Relaxed structures: Fm-3m BaO(100) on Fd-3m La2Sn2O7(100)

4 cells of BaO(100) on 1 of La2Sn2O7(100), with [01-1] along [011]; the film is strained by −3.0% and −3.0% in the plane and +2.4% along its normal. The learned potential PET-MAD placed the film on the substrate, for up to three pairs of terminations. DFT then relaxed up to 6 Å on each side of the interface, with the rest of the substrate held and the rest of the film rigid, and the same atoms of each slab alone.

The interface (28 Ba, 14 La, 77 O and 14 Sn atoms), relaxed in r2SCAN+rVV10:
133
Lattice="7.5693 0 0 0 7.5693 0 0 0 51.2" pbc="T T F"
Sn 3.788 1.858 6.865
La 7.564 5.153 6.894
O 3.788 7.557 7.425
O 7.568 7.235 7.655
O 2.194 2.33 7.904
O 5.38 2.328 7.908
O 1.998 5.298 7.948
O 5.567 5.295 7.949
O 0 3.703 8.693
La 1.86 7.494 8.99
La 5.706 7.495 8.996
Sn 1.9 3.805 9.335
Sn 5.671 3.805 9.337
O 3.785 3.799 10.14
O 3.782 7.556 10.459
O 1.6 2.229 10.628
O 5.968 2.231 10.63
O 1.589 5.351 10.659
O 5.979 5.352 10.657
O 7.565 0.002 11.018
Sn -0.001 1.875 11.89
La 3.782 1.855 11.855
Sn 0 5.702 11.912
La 3.783 5.716 11.879
O 0 3.785 12.775
O 1.554 1.554 13.253
O 6.015 1.554 13.253
O 3.785 3.785 13.253
O 1.554 6.015 13.253
O 6.015 6.015 13.253
O 3.785 0 13.732
Sn 1.892 0 14.591
Sn 5.677 0 14.591
La 1.892 3.785 14.591
La 5.677 3.785 14.591
O 0 0 15.452
O 2.23 1.554 15.93
O 5.339 1.554 15.93
O 0 3.785 15.93
O 2.23 6.015 15.93
O 5.339 6.015 15.93
O 3.785 3.785 16.408
La 0 1.892 17.268
Sn 3.785 1.892 17.268
La 0 5.677 17.268
Sn 3.785 5.677 17.268
O 3.785 0 18.128
O 0 0 18.606
O 2.23 2.23 18.606
O 5.339 2.23 18.606
O 2.23 5.339 18.606
O 5.339 5.339 18.606
O 0 3.785 19.084
Sn 5.659 3.786 19.908
La 1.946 7.565 19.935
La 5.619 7.567 19.89
Sn 1.901 3.786 19.957
O 3.791 3.787 20.85
O 5.968 2.173 21.179
O 5.95 5.4 21.198
O 1.619 2.162 21.27
O 1.601 5.406 21.277
O 3.808 7.552 21.403
O 0.067 0.003 21.765
Sn 7.538 1.885 22.462
Sn 7.507 5.705 22.487
La 3.904 1.935 22.717
La 3.859 5.593 22.71
O 0.056 3.795 22.917
O 6.023 1.717 23.863
O 5.974 5.816 23.919
O 1.229 1.802 24.206
O 1.19 5.834 24.203
O 3.56 0.025 24.386
O 4.074 3.763 24.352
Sn 1.65 0.027 24.829
La 6.372 3.75 24.835
Ba 4.159 6.041 26.503
Ba 3.552 2.337 26.569
O 1.8 0.075 26.824
O 5.738 3.87 27.235
Ba 7.415 1.833 27.541
Ba 0.156 5.66 27.535
O 1.761 3.673 27.574
O 5.731 7.488 27.625
O 7.543 1.905 30.139
Ba 5.567 3.85 30.1
O 0.045 5.741 30.133
Ba 5.596 0.019 30.206
Ba 1.959 0.056 30.24
Ba 1.934 3.802 30.192
O 3.787 1.946 30.408
O 3.732 5.726 30.421
O 1.885 0.04 33.043
O 5.67 0.04 33.043
Ba 3.778 1.932 33.043
Ba 7.562 1.932 33.043
O 1.885 3.824 33.043
O 5.67 3.824 33.043
Ba 3.778 5.717 33.043
Ba 7.562 5.717 33.043
Ba 1.885 0.04 35.867
Ba 5.67 0.04 35.867
O 3.778 1.932 35.867
O 7.562 1.932 35.867
Ba 1.885 3.824 35.867
Ba 5.67 3.824 35.867
O 3.778 5.717 35.867
O 7.562 5.717 35.867
O 1.885 0.04 38.691
O 5.67 0.04 38.691
Ba 3.778 1.932 38.691
Ba 7.562 1.932 38.691
O 1.885 3.824 38.691
O 5.67 3.824 38.691
Ba 3.778 5.717 38.691
Ba 7.562 5.717 38.691
Ba 1.888 0.043 41.526
Ba 5.672 0.043 41.526
Ba 1.888 3.827 41.526
Ba 5.672 3.827 41.526
O 3.776 1.937 41.593
O 7.561 1.937 41.593
O 3.776 5.722 41.593
O 7.561 5.722 41.593
O 1.885 0.035 44.157
O 5.669 0.035 44.157
O 1.885 3.819 44.157
O 5.669 3.819 44.157
Ba 3.779 1.931 44.337
Ba 7.564 1.931 44.337
Ba 3.779 5.715 44.337
Ba 7.564 5.715 44.337

The slab of Fd-3m La2Sn2O7(100) alone (14 La, 49 O and 14 Sn atoms), relaxed in r2SCAN+rVV10:
77
Lattice="7.5693 0 0 0 7.5693 0 0 0 32" pbc="T T F"
Sn 3.788 1.858 6.958
La 7.564 5.153 6.987
O 3.788 7.557 7.518
O 7.568 7.235 7.748
O 2.194 2.33 7.997
O 5.38 2.328 8.001
O 1.998 5.298 8.041
O 5.567 5.295 8.042
O 0 3.703 8.786
La 1.86 7.494 9.084
La 5.706 7.495 9.089
Sn 1.9 3.805 9.428
Sn 5.671 3.805 9.431
O 3.785 3.799 10.233
O 3.782 7.556 10.553
O 1.6 2.229 10.722
O 5.968 2.231 10.723
O 1.589 5.351 10.752
O 5.979 5.352 10.75
O 7.565 0.002 11.111
La 3.782 1.855 11.948
Sn -0.001 1.875 11.983
Sn 0 5.702 12.005
La 3.783 5.716 11.972
O 0 3.785 12.869
O 1.554 1.554 13.347
O 6.015 1.554 13.347
O 3.785 3.785 13.347
O 1.554 6.015 13.347
O 6.015 6.015 13.347
O 3.785 0 13.825
Sn 1.892 0 14.685
Sn 5.677 0 14.685
La 1.892 3.785 14.685
La 5.677 3.785 14.685
O 0 0 15.545
O 2.23 1.554 16.023
O 5.339 1.554 16.023
O 0 3.785 16.023
O 2.23 6.015 16.023
O 5.339 6.015 16.023
O 3.785 3.785 16.501
La 0 1.892 17.361
Sn 3.785 1.892 17.361
La 0 5.677 17.361
Sn 3.785 5.677 17.361
O 3.785 0 18.221
O 0 0 18.699
O 2.23 2.23 18.699
O 5.339 2.23 18.699
O 2.23 5.339 18.699
O 5.339 5.339 18.699
O 0 3.785 19.177
La 5.554 0 19.917
Sn 5.682 3.785 20.015
La 1.932 0 20.081
Sn 1.911 3.784 20.058
O 3.824 3.785 20.915
O 6.062 2.099 21.241
O 6.062 5.47 21.241
O 3.807 0 21.386
O 1.551 2.208 21.389
O 1.551 5.36 21.389
O 0.568 0 22.486
Sn 7.512 1.94 22.653
Sn 7.513 5.629 22.654
La 3.894 1.937 22.869
La 3.895 5.633 22.871
O 7.488 3.784 23.223
O 5.963 1.747 23.969
O 5.965 5.821 23.971
O 3.402 0.001 24.213
O 4.117 3.784 24.247
Sn 1.493 0 24.494
O 1.116 1.871 24.502
O 1.12 5.697 24.5
La 6.151 3.783 25.077

The strained slab of Fm-3m BaO(100) alone (28 Ba and 28 O atoms), relaxed in r2SCAN+rVV10:
56
Lattice="7.5693 0 0 0 7.5693 0 0 0 30.24" pbc="T T F"
Ba 7.566 1.949 6.662
Ba 3.781 1.95 6.662
Ba 3.784 5.735 6.662
Ba 7.568 5.734 6.662
O 1.889 0.056 6.83
O 5.674 0.057 6.829
O 1.89 3.841 6.829
O 5.674 3.841 6.83
O 3.782 1.95 9.359
O 7.567 1.95 9.359
O 3.783 5.735 9.359
O 7.567 5.735 9.359
Ba 1.89 0.058 9.464
Ba 5.675 0.058 9.464
Ba 1.89 3.842 9.463
Ba 5.675 3.842 9.464
O 1.89 0.058 12.3
O 5.675 0.058 12.3
Ba 3.783 1.95 12.3
Ba 7.567 1.95 12.3
O 1.89 3.843 12.3
O 5.675 3.843 12.3
Ba 3.783 5.735 12.3
Ba 7.567 5.735 12.3
Ba 1.89 0.058 15.124
Ba 5.675 0.058 15.124
O 3.783 1.95 15.124
O 7.567 1.95 15.124
Ba 1.89 3.843 15.124
Ba 5.675 3.843 15.124
O 3.783 5.735 15.124
O 7.567 5.735 15.124
O 1.89 0.058 17.948
O 5.675 0.058 17.948
Ba 3.783 1.95 17.948
Ba 7.567 1.95 17.948
O 1.89 3.843 17.948
O 5.675 3.843 17.948
Ba 3.783 5.735 17.948
Ba 7.567 5.735 17.948
Ba 1.893 0.061 20.783
Ba 5.677 0.061 20.783
Ba 1.893 3.845 20.783
Ba 5.677 3.845 20.783
O 3.781 1.955 20.85
O 7.566 1.955 20.85
O 3.781 5.74 20.85
O 7.566 5.74 20.85
O 1.889 0.053 23.414
O 5.674 0.053 23.414
O 1.889 3.838 23.414
O 5.674 3.838 23.414
Ba -0.001 1.949 23.594
Ba 3.784 1.949 23.594
Ba -0.001 5.733 23.594
Ba 3.784 5.733 23.594

The interface (28 Ba, 14 La, 77 O and 14 Sn atoms), relaxed in r2SCAN+rVV10:
133
Lattice="7.5693 0 0 0 7.5693 0 0 0 53.76" pbc="T T F"
O 2.371 5.312 7.156
La 0.355 5.143 8.371
Sn 3.703 5.51 8.54
O 5.357 4.564 9.122
O 4.165 7.289 9.227
O 0.045 7.038 9.4
O 2.5 2.347 9.735
O 2.227 5.332 9.863
O 0.009 3.722 10.229
La 2.046 0.318 10.529
La 5.886 7.566 10.858
Sn 5.741 3.844 11.036
Sn 1.935 3.702 11.066
O 3.889 3.81 11.859
O 3.84 0.027 12.148
O 6.057 2.164 12.117
O 6.036 5.465 12.161
O 1.599 2.163 12.349
O 1.573 5.165 12.431
O 0.005 0 12.762
La 3.709 5.725 13.546
La 3.775 1.84 13.598
Sn 0.015 1.865 13.617
Sn 0.011 5.699 13.612
O 0 3.785 14.452
O 1.554 1.554 14.93
O 6.015 1.554 14.93
O 3.785 3.785 14.93
O 1.554 6.015 14.93
O 6.015 6.015 14.93
O 3.785 0 15.408
Sn 1.892 0 16.268
Sn 5.677 0 16.268
La 1.892 3.785 16.268
La 5.677 3.785 16.268
O 0 0 17.128
O 2.23 1.554 17.606
O 5.339 1.554 17.606
O 0 3.785 17.606
O 2.23 6.015 17.606
O 5.339 6.015 17.606
O 3.785 3.785 18.084
La 0 1.892 18.944
Sn 3.785 1.892 18.944
La 0 5.677 18.944
Sn 3.785 5.677 18.944
O 3.785 0 19.804
O 0 0 20.282
O 2.23 2.23 20.282
O 5.339 2.23 20.282
O 2.23 5.339 20.282
O 5.339 5.339 20.282
O 0 3.785 20.76
La 1.944 0.013 21.616
Sn 1.919 3.758 21.595
Sn 5.65 3.773 21.593
La 5.621 0.084 21.673
O 3.784 3.772 22.453
O 6.213 2.209 22.737
O 1.626 2.178 22.898
O 1.644 5.321 23.04
O 5.879 5.303 23.057
O 3.75 7.526 23.121
O 7.544 7.455 23.315
Sn 0.038 1.839 24.15
Sn 7.538 5.597 24.123
La 3.759 5.458 24.335
La 3.375 1.723 24.747
O 0.137 3.771 24.912
O 5.888 1.479 25.237
O 1.324 1.182 25.525
O 4.074 3.746 25.838
O 6.916 6.003 26.053
O 4.075 7.053 26.239
Sn 5.923 0.051 26.607
La 6.152 3.551 26.816
O 6.24 1.428 27.904
O 5.818 3.972 28.987
Ba 3.654 5.658 28.97
Ba 4.017 1.748 29.587
Ba 0.089 5.75 29.691
O 2.038 0.001 29.848
Ba 0.326 1.87 29.796
O 2.012 3.763 29.805
O 5.513 7.133 29.886
O 3.994 1.89 32.226
O 0.142 5.631 32.306
Ba 2.077 3.76 32.448
O 0.089 1.849 32.463
Ba 5.794 3.784 32.509
Ba 2.097 7.489 32.484
Ba 5.761 7.474 32.458
O 3.905 5.575 32.764
Ba 0.133 1.841 35.33
Ba 3.918 1.841 35.33
O 2.026 3.733 35.33
O 5.81 3.733 35.33
Ba 0.133 5.626 35.33
Ba 3.918 5.626 35.33
O 2.026 7.518 35.33
O 5.81 7.518 35.33
O 0.133 1.841 38.153
O 3.918 1.841 38.153
Ba 2.026 3.733 38.153
Ba 5.81 3.733 38.153
O 0.133 5.626 38.153
O 3.918 5.626 38.153
Ba 2.026 7.518 38.153
Ba 5.81 7.518 38.153
Ba 0.133 1.841 40.977
Ba 3.918 1.841 40.977
O 2.026 3.733 40.977
O 5.81 3.733 40.977
Ba 0.133 5.626 40.977
Ba 3.918 5.626 40.977
O 2.026 7.518 40.977
O 5.81 7.518 40.977
Ba 2.028 3.736 43.812
Ba 5.813 3.736 43.812
Ba 2.028 7.521 43.812
Ba 5.813 7.521 43.812
O 0.132 1.846 43.879
O 3.917 1.846 43.879
O 0.132 5.63 43.879
O 3.917 5.63 43.879
O 2.025 3.728 46.443
O 5.809 3.728 46.443
O 2.025 7.513 46.443
O 5.809 7.513 46.443
Ba 0.135 1.839 46.623
Ba 3.92 1.839 46.623
Ba 0.135 5.624 46.623
Ba 3.92 5.624 46.623

The interface (28 Ba, 14 La, 77 O and 14 Sn atoms), relaxed in r2SCAN+rVV10:
133
Lattice="7.5693 0 0 0 7.5693 0 0 0 53.76" pbc="T T F"
O 2.099 5.888 6.887
O 5.457 5.877 6.879
La 7.564 5.438 7.725
Sn 3.781 5.92 7.896
O 3.782 0.034 9.079
O 7.566 7.157 9.231
O 2.341 5.162 9.367
O 5.231 5.166 9.367
O 0 3.719 9.819
La 1.871 7.433 10.451
La 5.694 7.432 10.452
Sn 1.823 3.87 10.759
Sn 5.745 3.87 10.756
O 3.784 3.662 11.487
O 1.549 2.185 11.848
O 6.021 2.187 11.848
O 1.559 5.381 12.042
O 6.011 5.38 12.041
O 3.783 7.54 11.957
O 7.566 0.009 12.473
Sn 0 1.873 13.28
La 3.784 1.853 13.255
Sn 0 5.726 13.347
La 3.785 5.713 13.314
O 0 3.785 14.156
O 1.554 1.554 14.634
O 6.015 1.554 14.634
O 3.785 3.785 14.634
O 1.554 6.015 14.634
O 6.015 6.015 14.634
O 3.785 0 15.113
Sn 1.892 0 15.973
Sn 5.677 0 15.973
La 1.892 3.785 15.973
La 5.677 3.785 15.973
O 0 0 16.832
O 2.23 1.554 17.311
O 5.339 1.554 17.311
O 0 3.785 17.311
O 2.23 6.015 17.311
O 5.339 6.015 17.311
O 3.785 3.785 17.789
La 0 1.892 18.649
Sn 3.785 1.892 18.649
La 0 5.677 18.649
Sn 3.785 5.677 18.649
O 3.785 0 19.509
O 0 0 19.987
O 2.23 2.23 19.987
O 5.339 2.23 19.987
O 2.23 5.339 19.987
O 5.339 5.339 19.987
O 0 3.785 20.465
La 5.632 0 21.301
Sn 1.908 3.785 21.335
Sn 5.631 3.785 21.272
La 1.926 0 21.369
O 3.775 3.785 22.146
O 3.814 0 22.646
O 5.972 2.235 22.589
O 5.972 5.334 22.589
O 1.591 5.343 22.75
O 1.591 2.226 22.75
O 0.123 0.001 23.161
Sn 7.48 1.968 23.873
Sn 7.48 5.602 23.872
La 3.885 1.942 24.134
La 3.885 5.628 24.134
O 0.093 3.786 24.767
O 6.191 1.467 25.281
O 6.189 6.103 25.279
O 4.045 3.785 25.416
O 3.674 0 25.465
Sn 5.376 0 26.573
La 5.793 3.785 27.066
O 5.271 1.562 27.736
O 5.277 6.008 27.737
O 5.573 3.785 29.334
Ba 3.578 1.837 29.846
Ba 3.579 5.735 29.846
Ba 7.317 1.806 29.972
Ba 7.317 5.764 29.972
O 1.692 0.001 30.077
O 1.622 3.786 30.079
O 5.414 0.002 30.425
O 3.573 1.945 32.744
O 7.331 1.909 32.686
Ba 1.67 3.786 32.71
O 3.573 5.626 32.741
O 7.33 5.662 32.688
Ba 1.695 0.001 32.756
Ba 5.445 3.785 32.833
Ba 5.431 0.001 32.876
O 1.664 0.001 35.623
O 5.449 0.001 35.623
Ba 3.556 1.893 35.623
Ba 7.341 1.893 35.623
O 1.664 3.786 35.623
O 5.449 3.786 35.623
Ba 3.556 5.678 35.623
Ba 7.341 5.678 35.623
Ba 1.664 0.001 38.447
Ba 5.449 0.001 38.447
O 3.556 1.893 38.447
O 7.341 1.893 38.447
Ba 1.664 3.786 38.447
Ba 5.449 3.786 38.447
O 3.556 5.678 38.447
O 7.341 5.678 38.447
O 1.664 0.001 41.27
O 5.449 0.001 41.27
Ba 3.556 1.893 41.27
Ba 7.341 1.893 41.27
O 1.664 3.786 41.27
O 5.449 3.786 41.27
Ba 3.556 5.678 41.27
Ba 7.341 5.678 41.27
Ba 1.666 0.004 44.105
Ba 5.451 0.004 44.105
Ba 1.666 3.788 44.105
Ba 5.451 3.788 44.105
O 3.555 1.898 44.173
O 7.339 1.898 44.173
O 3.555 5.683 44.173
O 7.339 5.683 44.173
O 1.663 3.78 46.736
O 5.448 3.78 46.736
O 1.663 7.565 46.736
O 5.448 7.565 46.736
Ba 3.558 1.891 46.917
Ba 7.343 1.891 46.917
Ba 3.558 5.676 46.917
Ba 7.343 5.676 46.917
